Relaxed crystal structures

Rb2TlAgCl6 (Fm-3m), relaxed in r2SCAN+rVV10:
{"group": "Fm-3m", "cell": {"a": 10.433}, "sites": [["Rb", "8c", 0.25, 0.25, 0.25], ["Tl", "4a", 0, 0, 0], ["Ag", "4b", 0.5, 0.5, 0.5], ["Cl", "24e", 0.2491, 0, 0]]}

Rb2LiYCl6 (Fm-3m), relaxed in r2SCAN+rVV10:
{"group": "Fm-3m", "cell": {"a": 10.249}, "sites": [["Rb", "8c", 0.25, 0.25, 0.25], ["Y", "4a", 0, 0, 0], ["Li", "4b", 0.5, 0.5, 0.5], ["Cl", "24e", 0.2545, 0, 0]]}

Cs2NaAlCl6 (Fm-3m), relaxed in PBEsol:
{"group": "Fm-3m", "cell": {"a": 10.207}, "sites": [["Cs", "8c", 0.25, 0.25, 0.25], ["Al", "4a", 0, 0, 0], ["Na", "4b", 0.5, 0.5, 0.5], ["Cl", "24e", 0.2288, 0, 0]]}

Cs2MgMnCl6 (Fm-3m), relaxed in r2SCAN+rVV10:
{"group": "Fm-3m", "cell": {"a": 10.11}, "sites": [["Cs", "8c", 0.25, 0.25, 0.25], ["Mn", "4a", 0, 0, 0], ["Mg", "4b", 0.5, 0.5, 0.5], ["Cl", "24e", 0.2509, 0, 0]]}

Cs2MgMnBr6 (Fm-3m), relaxed in r2SCAN+rVV10:
{"group": "Fm-3m", "cell": {"a": 10.698}, "sites": [["Cs", "8c", 0.25, 0.25, 0.25], ["Mn", "4a", 0, 0, 0], ["Mg", "4b", 0.5, 0.5, 0.5], ["Br", "24e", 0.25, 0, 0]]}
